Relaxed structures from a DFT study of interstitial Cu at the Σ5 (210)[001] symmetric tilt grain boundary in diamond-cubic Si

They can include metastable forms and reference structures, such as a clean host or a free molecule. Learned potentials proposed many of the starting structures, and made any amorphous part.

A periodic cell (CuSi144, net moment 0.2 μB), relaxed in r2SCAN:
145
Lattice="8.1664 6.0868 0 -8.1664 6.0868 0 0 0 29.2771" pbc="T T T"
Si -2.712 2.877 0.004
Si 2.733 2.877 0.005
Si 0.01 8.963 0.004
Si -0.901 4.257 0.764
Si 4.543 4.257 0.764
Si 1.821 10.344 0.764
Si -7.681 6.141 1.112
Si -2.236 6.14 1.113
Si 3.207 6.141 1.113
Si 1.76 1.855 1.866
Si -0.962 7.942 1.867
Si 4.482 7.942 1.867
Si 0.387 3.619 2.585
Si -2.335 9.706 2.585
Si 3.109 9.706 2.586
Si -3.656 5.491 2.956
Si 1.787 5.491 2.957
Si 7.231 5.491 2.956
Si -5.011 7.296 3.649
Si 0.432 7.296 3.653
Si 5.876 7.296 3.652
Si -0.974 3.03 4.369
Si -3.697 9.117 4.37
Si 1.748 9.117 4.371
Si -2.33 4.894 4.836
Si 3.114 4.895 4.837
Si 0.391 10.982 4.836
Si -6.393 6.692 5.473
Si -0.949 6.691 5.479
Si 4.495 6.692 5.477
Si 0.419 2.417 6.15
Si -2.304 8.504 6.154
Si 3.14 8.504 6.155
Si -3.679 4.284 6.675
Si 1.763 4.284 6.675
Si -0.959 10.372 6.673
Si -5.049 6.089 7.315
Si 0.394 6.087 7.323
Si 5.838 6.089 7.321
Si -0.957 1.806 7.961
Si -3.682 7.892 7.965
Si 1.762 7.892 7.967
Si -2.302 3.672 8.486
Si 3.139 3.672 8.487
Si 0.416 9.76 8.486
Si -6.395 5.488 9.155
Si -0.949 5.484 9.168
Si 4.493 5.485 9.164
Si 0.392 1.198 9.797
Si -2.333 7.282 9.803
Si 3.111 7.282 9.806
Si -3.696 3.057 10.267
Si 1.747 3.059 10.271
Si -0.98 9.148 10.267
Si -5.009 4.88 10.973
Si 0.431 4.878 10.996
Si 5.873 4.883 10.989
Si -3.661 6.686 11.683
Si 1.785 6.687 11.688
Si 7.228 6.693 11.671
Si -2.334 2.471 12.049
Si 0.382 8.556 12.049
Si 3.106 2.47 12.058
Si 1.758 10.323 12.747
Si -0.964 4.229 12.783
Si 4.476 4.239 12.774
Si -7.675 6.036 13.505
Si -2.238 6.034 13.525
Si 3.209 6.042 13.534
Si 1.818 1.834 13.881
Si -0.921 7.934 13.869
Si 4.579 7.901 13.89
Si 0.002 3.2 14.645
Si -2.726 9.306 14.641
Si 2.739 9.3 14.601
Si -1.773 1.784 15.405
Si -4.527 7.914 15.402
Si 0.895 7.889 15.386
Si 7.789 5.948 15.749
Si -3.189 6.029 15.738
Si 2.273 6.024 15.755
Cu 1.214 10.16 16.296
Si -4.433 4.223 16.507
Si 0.98 4.231 16.501
Si -1.762 10.311 16.516
Si -3.071 2.439 17.212
Si 2.361 2.475 17.224
Si -0.419 8.516 17.247
Si -1.798 6.632 17.611
Si -7.202 6.693 17.621
Si 3.669 6.682 17.603
Si -5.839 4.897 18.334
Si -0.413 4.858 18.296
Si 5.016 4.881 18.304
Si -1.735 3.047 19.014
Si 3.711 3.055 19.018
Si 0.977 9.143 19.015
Si -0.381 1.194 19.494
Si -3.101 7.278 19.49
Si 2.339 7.284 19.48
Si 0.965 5.482 20.119
Si 6.405 5.485 20.124
Si -4.453 5.48 20.163
Si -3.111 3.658 20.808
Si 2.321 3.67 20.801
Si -0.408 9.762 20.803
Si 0.974 1.805 21.323
Si -1.745 7.889 21.32
Si 3.692 7.89 21.319
Si -5.827 6.089 21.977
Si -0.376 6.085 21.965
Si 5.063 6.088 21.966
Si -1.739 4.279 22.616
Si 3.698 4.282 22.611
Si 0.973 10.369 22.613
Si -0.395 2.414 23.138
Si -3.122 8.503 23.132
Si 2.321 8.504 23.132
Si -4.474 6.691 23.813
Si 0.968 6.69 23.808
Si 6.411 6.692 23.808
Si -3.094 4.893 24.45
Si 2.35 4.894 24.45
Si -0.375 10.981 24.45
Si 0.997 3.029 24.919
Si -1.729 9.116 24.915
Si 3.716 9.117 24.915
Si -5.855 7.296 25.638
Si -0.412 7.296 25.634
Si 5.032 7.297 25.634
Si -7.213 5.491 26.329
Si -1.767 5.491 26.329
Si 3.677 5.491 26.329
Si -0.366 3.619 26.702
Si -3.089 9.706 26.701
Si 2.355 9.707 26.7
Si -1.739 1.855 27.419
Si -4.46 7.942 27.421
Si 0.983 7.942 27.418
Si -3.186 6.141 28.174
Si 2.258 6.142 28.173
Si 7.701 6.141 28.173
Si -4.522 4.258 28.521
Si 0.923 4.258 28.522
Si -1.8 10.344 28.521

A periodic cell (CuSi144, net moment 0.2 μB), relaxed in r2SCAN:
145
Lattice="8.1664 6.0868 0 -8.1664 6.0868 0 0 0 29.2771" pbc="T T T"
Si -2.724 2.882 0.004
Si 2.72 2.882 0.003
Si -0.002 8.968 0.003
Si -0.915 4.265 0.761
Si 4.53 4.263 0.762
Si 1.808 10.349 0.763
Si -7.693 6.147 1.111
Si -2.25 6.148 1.111
Si 3.195 6.148 1.11
Si 1.748 1.861 1.865
Si -0.974 7.948 1.866
Si 4.47 7.948 1.866
Si 0.376 3.628 2.58
Si -2.347 9.713 2.583
Si 3.098 9.713 2.585
Si -3.668 5.498 2.954
Si 1.775 5.499 2.951
Si 7.22 5.498 2.955
Si -5.022 7.303 3.648
Si 0.422 7.303 3.649
Si 5.867 7.303 3.648
Si -0.985 3.039 4.364
Si -3.706 9.123 4.369
Si 1.738 9.123 4.371
Si -2.339 4.902 4.832
Si 3.105 4.901 4.83
Si 0.383 10.988 4.833
Si -6.404 6.699 5.471
Si -0.957 6.697 5.476
Si 4.485 6.696 5.471
Si 0.416 2.429 6.138
Si -2.31 8.51 6.149
Si 3.132 8.508 6.152
Si -3.693 4.291 6.666
Si 1.759 4.293 6.67
Si -0.965 10.377 6.671
Si -5.054 6.094 7.307
Si 0.388 6.09 7.317
Si 5.826 6.086 7.31
Si -0.993 1.826 7.923
Si -3.684 7.892 7.96
Si 1.76 7.89 7.965
Si -2.315 3.687 8.472
Si 3.144 3.675 8.471
Si 0.412 9.756 8.479
Si -6.393 5.478 9.146
Si -0.952 5.484 9.16
Si 4.493 5.482 9.157
Si 0.371 1.205 9.754
Si -2.334 7.276 9.793
Si 3.105 7.263 9.8
Si -3.671 3.01 10.257
Si 1.754 3.069 10.257
Si -0.975 9.136 10.263
Si -4.99 4.84 10.975
Si 0.426 4.877 10.986
Si 5.878 4.869 10.975
Cu -6.47 6.66 11.698
Si -3.645 6.676 11.685
Si 1.786 6.673 11.685
Si 7.226 6.663 11.692
Si 0.376 8.535 12.05
Si -2.33 2.454 12.06
Si 3.135 2.506 12.063
Si -0.963 4.221 12.77
Si 4.512 4.264 12.797
Si 1.746 10.296 12.782
Si -2.237 6.015 13.537
Si 3.196 6.035 13.536
Si -7.754 5.97 13.603
Si 1.804 1.816 13.9
Si -0.906 7.905 13.878
Si 4.538 7.911 13.879
Si -0.01 3.195 14.639
Si -2.71 9.284 14.646
Si 2.732 9.289 14.647
Si -1.818 1.825 15.408
Si -4.52 7.896 15.396
Si 0.914 7.912 15.401
Si -3.187 6.015 15.754
Si 2.248 6.026 15.752
Si 7.665 6.033 15.829
Si -4.472 4.225 16.513
Si 0.974 4.22 16.498
Si -1.76 10.294 16.528
Si -3.104 2.459 17.232
Si 2.349 2.456 17.215
Si -0.371 8.539 17.23
Si -7.216 6.678 17.627
Si -1.774 6.67 17.599
Si 3.664 6.672 17.599
Si -5.863 4.868 18.302
Si -0.418 4.864 18.29
Si 5.014 4.867 18.304
Si -1.739 3.05 19.015
Si 3.7 3.044 19.012
Si 0.985 9.135 19.017
Si -0.386 1.188 19.495
Si -3.104 7.27 19.477
Si 2.34 7.27 19.481
Si -4.484 5.475 20.125
Si 0.957 5.473 20.118
Si 6.401 5.474 20.124
Si -3.13 3.664 20.8
Si 2.31 3.661 20.798
Si -0.409 9.75 20.799
Si 0.964 1.8 21.329
Si -1.757 7.885 21.317
Si 3.689 7.885 21.319
Si -5.831 6.082 21.966
Si -0.388 6.081 21.962
Si 5.057 6.081 21.966
Si -1.756 4.279 22.612
Si 3.687 4.277 22.608
Si 0.966 10.365 22.611
Si -0.412 2.413 23.138
Si -3.132 8.499 23.13
Si 2.312 8.499 23.131
Si -4.488 6.689 23.809
Si 0.956 6.688 23.805
Si 6.4 6.688 23.81
Si -3.107 4.893 24.449
Si 2.337 4.892 24.446
Si -0.384 10.979 24.448
Si 0.981 3.029 24.917
Si -1.741 9.115 24.913
Si 3.703 9.116 24.915
Si -5.869 7.296 25.634
Si -0.424 7.296 25.632
Si 5.019 7.296 25.634
Si -7.225 5.492 26.328
Si -1.781 5.492 26.328
Si 3.663 5.492 26.326
Si -0.38 3.621 26.701
Si -3.102 9.707 26.698
Si 2.343 9.708 26.7
Si -1.753 1.857 27.419
Si -4.475 7.945 27.418
Si 0.969 7.944 27.417
Si -3.2 6.145 28.172
Si 2.245 6.144 28.171
Si 7.689 6.144 28.172
Si -4.535 4.261 28.521
Si 0.909 4.262 28.52
Si -1.813 10.347 28.52

A periodic cell (CuSi144, net moment 0.2 μB), relaxed in r2SCAN:
145
Lattice="8.1664 6.0868 0 -8.1664 6.0868 0 0 0 29.2771" pbc="T T T"
Si -0.907 4.264 0.756
Si 4.538 4.263 0.755
Si 1.816 10.349 0.756
Si -7.687 6.145 1.104
Si -2.243 6.146 1.106
Si 3.202 6.146 1.104
Si 1.754 1.859 1.858
Si -0.967 7.947 1.858
Si 4.477 7.947 1.858
Si 0.382 3.624 2.575
Si -2.341 9.71 2.576
Si 3.103 9.71 2.578
Si -3.662 5.495 2.949
Si 1.782 5.495 2.947
Si 7.226 5.495 2.947
Si -5.018 7.299 3.642
Si 0.426 7.299 3.644
Si 5.871 7.299 3.642
Si -0.98 3.033 4.358
Si -3.702 9.119 4.361
Si 1.742 9.119 4.362
Si -2.337 4.896 4.829
Si 3.107 4.897 4.827
Si 0.385 10.983 4.827
Si -6.399 6.692 5.466
Si -0.955 6.693 5.47
Si 4.489 6.693 5.467
Si 0.413 2.419 6.138
Si -2.312 8.504 6.145
Si 3.133 8.504 6.146
Si -3.687 4.283 6.668
Si 1.757 4.285 6.664
Si -0.965 10.371 6.666
Si -5.056 6.087 7.309
Si 0.388 6.087 7.314
Si 5.832 6.088 7.309
Si -0.964 1.807 7.947
Si -3.688 7.891 7.957
Si 1.758 7.891 7.959
Si -2.309 3.668 8.478
Si 3.131 3.67 8.476
Si 0.41 9.757 8.477
Si -6.4 5.481 9.152
Si -0.957 5.48 9.157
Si 4.485 5.482 9.15
Si 0.386 1.196 9.781
Si -2.339 7.277 9.795
Si 3.105 7.278 9.798
Si -3.699 3.052 10.264
Si 1.74 3.057 10.261
Si -0.985 9.142 10.259
Si -5.013 4.875 10.972
Si 0.419 4.872 10.986
Si 5.864 4.876 10.974
Si 7.217 6.687 11.649
Si -3.663 6.68 11.677
Si 1.775 6.678 11.677
Si 3.105 2.467 12.044
Si 0.372 8.547 12.045
Si -2.347 2.465 12.06
Si 1.759 10.304 12.749
Si -0.971 4.228 12.779
Si 4.474 4.234 12.764
Si -7.668 6.041 13.448
Si -2.247 6.034 13.524
Si 3.188 6.024 13.521
Si 1.819 1.831 13.868
Si -0.913 7.92 13.874
Si 4.522 7.905 13.879
Si 0.013 3.202 14.637
Si -2.731 9.296 14.629
Si 2.712 9.292 14.63
Si -1.802 1.823 15.374
Si -4.536 7.918 15.396
Si 0.908 7.912 15.397
Si -3.193 6.043 15.74
Si 2.24 6.024 15.739
Si 7.754 5.979 15.678
Si 0.969 4.227 16.506
Si -4.507 4.27 16.477
Si -1.743 10.302 16.494
Si -3.132 2.514 17.213
Si 2.335 2.459 17.218
Si -0.372 8.541 17.227
Si -7.222 6.669 17.586
Si -1.781 6.679 17.591
Si 3.652 6.681 17.589
Cu 6.461 6.671 17.581
Si 4.997 4.842 18.301
Si -5.872 4.874 18.301
Si -0.419 4.882 18.291
Si 3.678 3.013 19.019
Si -1.744 3.071 19.017
Si 0.983 9.139 19.011
Si -0.361 1.207 19.522
Si -3.099 7.265 19.477
Si 2.343 7.279 19.482
Si -4.485 5.484 20.119
Si 0.961 5.487 20.115
Si 6.403 5.481 20.127
Si -3.135 3.676 20.804
Si 2.323 3.69 20.806
Si -0.404 9.758 20.797
Si -1.751 7.892 21.311
Si 3.694 7.893 21.317
Si 1.002 1.829 21.355
Si -5.818 6.088 21.966
Si -0.381 6.091 21.958
Si 5.064 6.095 21.968
Si -1.75 4.293 22.606
Si 3.702 4.293 22.609
Si 0.973 10.378 22.604
Si -0.407 2.43 23.14
Si -3.124 8.509 23.123
Si 2.318 8.51 23.126
Si -4.477 6.697 23.805
Si 0.964 6.698 23.8
Si 6.412 6.7 23.805
Si -3.097 4.901 24.445
Si 2.346 4.903 24.443
Si -0.376 10.988 24.441
Si 0.992 3.04 24.914
Si -1.732 9.123 24.905
Si 3.713 9.123 24.907
Si -5.861 7.303 25.627
Si -0.416 7.303 25.626
Si 5.028 7.304 25.628
Si -7.215 5.498 26.321
Si -1.77 5.499 26.324
Si 3.674 5.499 26.322
Si -0.37 3.628 26.697
Si -3.093 9.713 26.691
Si 2.352 9.713 26.692
Si -1.743 1.862 27.411
Si -4.466 7.949 27.41
Si 0.979 7.949 27.41
Si -3.191 6.148 28.166
Si 2.254 6.149 28.164
Si 7.697 6.147 28.164
Si -4.526 4.264 28.513
Si 0.919 4.266 28.516
Si -1.804 10.35 28.512
Si -2.717 2.883 29.273
Si 2.727 2.883 29.273
Si 0.005 8.969 29.273

A periodic cell (CuSi144), relaxed in r2SCAN:
145
Lattice="8.1664 6.0868 0 -8.1664 6.0868 0 0 0 29.2771" pbc="T T T"
Si -2.722 2.885 -0.001
Si 2.722 2.884 0
Si 0 8.97 -0.002
Si -0.912 4.266 0.759
Si 4.532 4.266 0.757
Si 1.81 10.352 0.759
Si -7.692 6.149 1.108
Si -2.248 6.15 1.107
Si 3.199 6.152 1.102
Si 1.748 1.864 1.863
Si -0.974 7.951 1.862
Si 4.472 7.952 1.862
Si 0.378 3.631 2.582
Si -2.345 9.717 2.58
Si 3.099 9.716 2.581
Si 1.78 5.505 2.943
Si -3.668 5.502 2.952
Si 7.222 5.502 2.953
Si -5.022 7.307 3.648
Si 0.424 7.306 3.645
Si 5.869 7.31 3.647
Si -0.984 3.044 4.368
Si -3.706 9.129 4.364
Si 1.737 9.128 4.366
Si -2.343 4.906 4.834
Si 3.11 4.913 4.82
Si 0.382 10.993 4.833
Si -6.405 6.704 5.474
Si -0.958 6.701 5.47
Si 4.487 6.708 5.472
Si -2.308 8.514 6.143
Si 0.412 2.433 6.151
Si 3.126 8.514 6.153
Si 1.752 4.307 6.649
Si -3.697 4.295 6.67
Si -0.967 10.383 6.67
Si -5.066 6.099 7.32
Si 0.379 6.099 7.319
Si 5.839 6.107 7.312
Si -0.967 1.825 7.961
Si -3.678 7.89 7.951
Si 1.748 7.9 7.965
Si 3.182 3.708 8.416
Si -2.329 3.675 8.483
Si 0.4 9.766 8.485
Si -6.408 5.487 9.165
Si -0.977 5.484 9.151
Si 4.496 5.512 9.151
Si 0.382 1.2 9.792
Si -2.35 7.283 9.802
Si 3.089 7.281 9.803
Si 1.792 3.084 10.179
Si -3.726 3.057 10.261
Si -0.989 9.139 10.267
Si -5.035 4.872 10.99
Si 0.408 4.882 10.975
Si 5.837 4.852 10.983
Si -3.682 6.676 11.677
Si 1.773 6.672 11.689
Si 7.197 6.656 11.698
Si 3.094 2.461 12.041
Si 0.37 8.54 12.047
Si -2.389 2.46 12.059
Cu 0.504 2.533 12.084
Si 4.45 4.226 12.781
Si -1.038 4.256 12.794
Si 1.75 10.29 12.774
Si 3.177 6.018 13.533
Si -2.281 6.076 13.538
Si -7.705 5.979 13.55
Si 1.819 1.766 13.937
Si -0.905 7.926 13.879
Si 4.518 7.893 13.889
Si -0.026 3.19 14.648
Si -2.712 9.302 14.633
Si 2.719 9.28 14.644
Si -1.819 1.795 15.396
Si -4.492 7.919 15.419
Si 0.909 7.904 15.402
Si -3.188 6.017 15.768
Si 2.245 6.021 15.752
Si 7.692 6.008 15.766
Si -4.474 4.219 16.504
Si 0.975 4.22 16.504
Si -1.756 10.303 16.516
Si -3.098 2.455 17.219
Si 2.344 2.457 17.221
Si -0.377 8.541 17.225
Si -7.219 6.669 17.597
Si -1.771 6.669 17.605
Si 3.665 6.671 17.594
Si -5.864 4.867 18.293
Si -0.42 4.863 18.294
Si 5.017 4.868 18.296
Si -1.739 3.045 19.008
Si 3.704 3.046 19.01
Si 0.983 9.135 19.011
Si -0.382 1.184 19.475
Si -3.105 7.271 19.478
Si 2.339 7.272 19.475
Si -4.485 5.474 20.118
Si 0.961 5.474 20.117
Si 6.402 5.475 20.117
Si -3.13 3.663 20.791
Si 2.313 3.662 20.793
Si -0.408 9.751 20.793
Si 0.966 1.798 21.315
Si -1.755 7.886 21.314
Si 3.689 7.886 21.313
Si -5.83 6.082 21.96
Si -0.385 6.082 21.958
Si 5.059 6.084 21.959
Si -1.755 4.279 22.604
Si 3.69 4.279 22.604
Si 0.966 10.367 22.606
Si -0.41 2.414 23.125
Si -3.131 8.5 23.125
Si 2.313 8.501 23.125
Si -4.487 6.69 23.803
Si 0.957 6.69 23.802
Si 6.401 6.69 23.803
Si -3.105 4.894 24.442
Si 2.339 4.894 24.441
Si -0.383 10.981 24.443
Si 0.983 3.03 24.909
Si -1.74 9.117 24.909
Si 3.704 9.117 24.909
Si -5.867 7.298 25.628
Si -0.423 7.298 25.627
Si 5.021 7.298 25.628
Si -7.223 5.495 26.323
Si -1.779 5.494 26.323
Si 3.665 5.494 26.321
Si -0.378 3.623 26.695
Si -3.1 9.71 26.694
Si 2.344 9.71 26.694
Si -1.751 1.86 27.413
Si -4.474 7.947 27.414
Si 0.971 7.947 27.412
Si -3.198 6.147 28.167
Si 2.247 6.147 28.163
Si 7.691 6.146 28.167
Si -4.534 4.263 28.516
Si 0.911 4.264 28.516
Si -1.811 10.349 28.515

A periodic cell (CuSi144), relaxed in r2SCAN:
145
Lattice="8.1664 6.0868 0 -8.1664 6.0868 0 0 0 29.2771" pbc="T T T"
Si -2.721 2.884 0.013
Si 2.724 2.883 0.014
Si 0.001 8.97 0.012
Si -0.911 4.263 0.774
Si 4.534 4.264 0.772
Si 1.812 10.351 0.771
Si -7.69 6.147 1.121
Si -2.247 6.147 1.122
Si 3.198 6.147 1.122
Si 1.751 1.861 1.876
Si -0.972 7.948 1.874
Si 4.473 7.949 1.875
Si 0.378 3.625 2.595
Si -2.344 9.713 2.594
Si 3.1 9.713 2.592
Si -3.666 5.497 2.966
Si 1.778 5.497 2.966
Si 7.223 5.498 2.964
Si -5.021 7.302 3.662
Si 0.422 7.302 3.66
Si 5.867 7.303 3.658
Si -0.983 3.034 4.381
Si -3.705 9.123 4.379
Si 1.738 9.123 4.377
Si -2.34 4.899 4.847
Si 3.105 4.899 4.846
Si 0.383 10.988 4.843
Si -6.402 6.696 5.487
Si -0.959 6.697 5.486
Si 4.486 6.698 5.483
Si 0.409 2.421 6.165
Si -2.313 8.51 6.163
Si 3.129 8.509 6.159
Si -3.691 4.287 6.684
Si 1.754 4.288 6.683
Si -0.967 10.377 6.681
Si -5.057 6.092 7.33
Si 0.386 6.092 7.328
Si 5.832 6.095 7.324
Si -0.965 1.808 7.979
Si -3.69 7.897 7.975
Si 1.753 7.899 7.971
Si -2.316 3.673 8.497
Si 3.129 3.675 8.495
Si 0.409 9.767 8.492
Si -6.398 5.486 9.175
Si -0.961 5.485 9.167
Si 4.484 5.49 9.161
Si 0.387 1.195 9.817
Si -2.338 7.284 9.811
Si 3.105 7.285 9.804
Si -3.703 3.057 10.284
Si 1.736 3.063 10.278
Si -0.987 9.153 10.27
Si -5.015 4.879 10.999
Si 0.411 4.876 10.992
Si 5.866 4.889 10.978
Si -3.658 6.681 11.692
Si 1.754 6.691 11.662
Si 7.226 6.676 11.702
Si 0.379 8.567 12.049
Si 3.091 2.446 12.062
Si -2.336 2.464 12.067
Si -0.975 4.243 12.79
Si 4.462 4.236 12.754
Si 1.766 10.309 12.787
Si -7.682 6.015 13.545
Si 3.145 6.019 13.524
Si -2.245 6.052 13.545
Si 1.819 1.822 13.892
Si -0.892 7.933 13.879
Si 4.521 7.914 13.88
Si 0.018 3.205 14.631
Cu 5.465 5.705 14.633
Si -2.718 9.294 14.652
Si 2.71 9.292 14.672
Si -1.794 1.829 15.422
Si -4.549 7.934 15.424
Si 0.906 7.912 15.411
Si 2.238 6.018 15.759
Si 7.748 6.022 15.782
Si -3.195 6.054 15.758
Si -4.463 4.243 16.514
Si 0.961 4.222 16.517
Si -1.734 10.324 16.55
Si -3.104 2.463 17.237
Si -0.366 8.535 17.243
Si 2.349 2.481 17.256
Si -7.191 6.693 17.643
Si -1.781 6.682 17.612
Si 3.666 6.677 17.601
Si -5.849 4.875 18.311
Si -0.425 4.878 18.304
Si 5.028 4.889 18.323
Si -1.737 3.056 19.019
Si 3.715 3.067 19.034
Si 0.991 9.15 19.025
Si -0.378 1.199 19.499
Si -3.102 7.285 19.492
Si 2.34 7.282 19.486
Si -4.478 5.484 20.136
Si 0.958 5.486 20.127
Si 6.409 5.49 20.141
Si -3.124 3.672 20.806
Si 2.317 3.679 20.81
Si -0.403 9.763 20.807
Si 0.974 1.812 21.332
Si -1.75 7.897 21.328
Si 3.692 7.895 21.324
Si -5.826 6.092 21.974
Si -0.383 6.092 21.972
Si 5.061 6.095 21.979
Si -1.748 4.287 22.619
Si 3.693 4.291 22.622
Si 0.972 10.375 22.62
Si -0.403 2.422 23.143
Si -3.127 8.51 23.139
Si 2.317 8.508 23.137
Si -4.482 6.697 23.817
Si 0.961 6.697 23.815
Si 6.406 6.698 23.82
Si -3.101 4.9 24.455
Si 2.343 4.902 24.459
Si -0.38 10.987 24.457
Si 0.988 3.037 24.926
Si -1.736 9.123 24.923
Si 3.709 9.122 24.922
Si -5.863 7.302 25.642
Si -0.42 7.302 25.64
Si 5.024 7.303 25.643
Si -7.219 5.498 26.336
Si -1.776 5.498 26.336
Si 3.669 5.499 26.338
Si -0.375 3.626 26.709
Si -3.098 9.713 26.708
Si 2.347 9.713 26.707
Si -1.748 1.862 27.428
Si -4.47 7.948 27.428
Si 0.974 7.948 27.426
Si -3.195 6.147 28.18
Si 2.248 6.148 28.182
Si 7.694 6.148 28.18
Si -4.53 4.264 28.529
Si 0.913 4.264 28.532
Si -1.809 10.351 28.53

A periodic cell (CuSi144), relaxed in r2SCAN:
145
Lattice="8.1664 6.0868 0 -8.1664 6.0868 0 0 0 29.2771" pbc="T T T"
Si -0.91 4.264 0.755
Si 4.534 4.264 0.753
Si 1.812 10.35 0.756
Si -7.69 6.147 1.104
Si -2.246 6.147 1.104
Si 3.199 6.148 1.103
Si 1.751 1.861 1.857
Si -0.971 7.949 1.857
Si 4.474 7.948 1.858
Si 0.379 3.626 2.576
Si -2.344 9.713 2.575
Si 3.101 9.712 2.578
Si -3.665 5.497 2.948
Si 1.779 5.498 2.946
Si 7.223 5.497 2.949
Si -5.022 7.302 3.642
Si 0.423 7.303 3.641
Si 5.868 7.302 3.644
Si -0.982 3.036 4.361
Si -3.706 9.123 4.359
Si 1.739 9.121 4.363
Si -2.339 4.9 4.828
Si 3.106 4.901 4.826
Si 0.383 10.986 4.83
Si -6.403 6.697 5.468
Si -0.958 6.698 5.465
Si 4.487 6.697 5.469
Si 0.409 2.423 6.145
Si -2.314 8.509 6.141
Si 3.131 8.508 6.147
Si -3.69 4.288 6.665
Si 1.755 4.29 6.663
Si -0.969 10.374 6.666
Si -5.058 6.092 7.31
Si 0.388 6.095 7.306
Si 5.832 6.092 7.313
Si -0.967 1.81 7.957
Si -3.691 7.899 7.953
Si 1.757 7.896 7.961
Si -2.315 3.676 8.477
Si 3.132 3.68 8.474
Si 0.407 9.759 8.479
Si -6.405 5.485 9.149
Si -0.96 5.49 9.143
Si 4.491 5.486 9.157
Si 0.384 1.198 9.793
Si -2.34 7.285 9.786
Si 3.109 7.282 9.799
Si -3.708 3.063 10.26
Si 1.735 3.067 10.252
Si -0.981 9.143 10.266
Si -5.034 4.876 10.974
Si 0.421 4.889 10.961
Si 5.874 4.879 10.981
Si -3.691 6.691 11.645
Si 1.782 6.676 11.684
Si 7.23 6.681 11.673
Si -2.353 2.446 12.044
Si 3.101 2.48 12.031
Si 0.386 8.55 12.049
Si -0.982 4.235 12.736
Si 4.488 4.222 12.769
Si 1.746 10.329 12.772
Si -2.299 6.019 13.506
Si 3.206 6.015 13.528
Si -7.69 6.052 13.527
Si 1.83 1.846 13.861
Si -0.923 7.914 13.863
Si 4.541 7.909 13.874
Si 0.004 3.207 14.635
Cu 0.023 5.705 14.614
Si 2.741 9.293 14.613
Si -2.734 9.292 14.654
Si -1.828 1.847 15.406
Si -4.538 7.911 15.393
Si 0.928 7.917 15.405
Si -3.207 6.018 15.742
Si 7.693 6.054 15.74
Si 2.304 6.022 15.765
Si -4.483 4.222 16.5
Si 0.988 4.238 16.532
Si -1.741 10.33 16.496
Si 2.357 2.448 17.225
Si -3.096 2.481 17.238
Si -0.382 8.55 17.22
Si -7.226 6.682 17.594
Si -1.777 6.677 17.584
Si 3.698 6.693 17.626
Si -5.869 4.878 18.286
Si -0.416 4.889 18.306
Si 5.04 4.875 18.294
Si -1.729 3.067 19.016
Si 3.713 3.063 19.007
Si 0.985 9.143 19.002
Si -0.379 1.198 19.474
Si -3.104 7.282 19.468
Si 2.345 7.286 19.481
Si -4.485 5.486 20.109
Si 0.966 5.49 20.124
Si 6.411 5.484 20.119
Si -3.127 3.68 20.793
Si 2.32 3.676 20.789
Si -0.401 9.759 20.789
Si 0.973 1.81 21.31
Si -1.751 7.895 21.306
Si 3.697 7.899 21.315
Si -5.826 6.092 21.954
Si -0.383 6.095 21.961
Si 5.063 6.092 21.957
Si -1.751 4.291 22.605
Si 3.695 4.288 22.602
Si 0.974 10.374 22.602
Si -0.405 2.423 23.121
Si -3.126 8.508 23.119
Si 2.32 8.509 23.126
Si -4.482 6.697 23.797
Si 0.963 6.699 23.802
Si 6.407 6.697 23.799
Si -3.101 4.902 24.441
Si 2.343 4.9 24.439
Si -0.378 10.987 24.438
Si 0.987 3.037 24.905
Si -1.735 9.123 24.904
Si 3.711 9.124 24.908
Si -5.864 7.303 25.622
Si -0.419 7.303 25.626
Si 5.026 7.302 25.624
Si -7.219 5.498 26.318
Si -1.775 5.499 26.321
Si 3.67 5.498 26.319
Si -0.375 3.626 26.691
Si -3.096 9.713 26.689
Si 2.348 9.713 26.692
Si -1.747 1.862 27.41
Si -4.47 7.949 27.408
Si 0.975 7.949 27.41
Si -3.195 6.148 28.164
Si 2.25 6.148 28.163
Si 7.694 6.147 28.163
Si -4.53 4.264 28.514
Si 0.914 4.264 28.512
Si -1.808 10.351 28.511
Si -2.72 2.884 29.273
Si 2.724 2.884 29.271
Si 0.002 8.971 29.272
